Triclinic Cs2AlInC4O12 from first principles

Cs2AlInC4O12 was built from CsAlC2O6 (R-3; itself a constructed crystal) by replacing 50% of the Al by Ga in an ordered pattern, then replacing Ga by In.

Method
The geometry is from HSE06 (VASP, 520 eV cutoff) under symmetry constraints. Single-point runs followed with G0W0@HSE06 (VASP). Values from r2SCAN (VASP) follow a separate relaxation.

Computing times, on virtual CPUs of a shared Intel Xeon server
Method | k-points | One run
HSE06 (VASP) | 3×2×2 | not given
r2SCAN (VASP) | 5×3×3 | not given
rMS-RPBEl (VASP) | 5×3×3 | not given
SCAN (GPAW) | 5×3×3 | 15 min on 8 CPUs
DD-r2SCANH (VASP) | 3×2×2 | not given
G0W0@HSE06 (VASP) | 2×2×1 | not given
evGW0@r2SCAN (VASP) | 2×2×1 | not given
G0W0+BSE (VASP) | 4×3×3 | not given
One run is the wall time to compute the 20-atom cell from scratch, at fixed geometry with those k-points, plus any analysis of its bands, orbitals and charges, which differs between methods. One run of DD-r2SCANH (VASP) leaves out the run for its permittivity. Semilocal runs correct the energies, forces and stresses of HSE06 (VASP) for a coarse k-mesh, and a single run's time leaves them out. The time of a method with +BSE in its name includes its semilocal bands and screening, but not the run whose gap it borrows.

The G0W0@HSE06 gap is rough, as its basis and k-mesh aren't fully converged. The formation energy's elemental references include diamond-cubic C. The HSE06 k-mesh is coarse, which can put its gap about 0.05 eV off.

Structure
Triclinic, P-1 (No. 2), with a = 4.848 Å, b = 7.457 Å, c = 8.495 Å, α = 68.4°, β = 89.6°, γ = 89.5°
C 2i (0.005, 0.664, 0.766), 2i (0.499, 0.662, 0.292)
O 2i (0.735, 0.323, 0.213), 2i (0.243, 0.339, 0.674), 2i (0.426, 0.686, 0.140), 2i (0.087, 0.347, 0.371), 2i (0.162, 0.321, 0.121), 2i (0.314, 0.658, 0.401)
In 1e (1/2, 1/2, 0)
Al 1g (0, 1/2, 1/2)
Cs 1a (0, 0, 0), 1f (1/2, 0, 1/2)

Stability
At 0 K, the machine-learned potential SevenNet-0 finds no imaginary vibration in a supercell of 40 atoms.

Properties
Band gap (eV): HSE06 gives 5.70, G0W0@HSE06 gives 7.40, r2SCAN gives 4.47
Formation energy (eV/atom): HSE06 gives −1.839, r2SCAN gives −1.926
Volume per atom (Å³): HSE06 gives 14.28, r2SCAN gives 14.19

In HSE06 the valence edge is mainly O p. The self-consistent evGW0@r2SCAN in the program VASP gives a band gap of 7.30 eV. Excitons were added by the Bethe-Salpeter equation (G0W0+BSE, in VASP), on PBEsol bands moved rigidly to the gap of G0W0@HSE06. In tests, such excitons' binding energies lay up to 35% above those of published calculations. The ions are held still. In a polar crystal their screening weakens the real binding, at times severalfold if it is well under 1 eV. The equation's k-mesh and limited bands can put its refractive index 5% off, or 10% near the absorption edge. Too narrow a borrowed gap puts the excitons too low by as much, and an index too high. In G0W0+BSE, the lowest direct exciton's binding energy is 1.92 eV and the mean refractive index at 589 nm is 1.62. The binding energy counts from the smallest direct gap, and that exciton is dark or weak.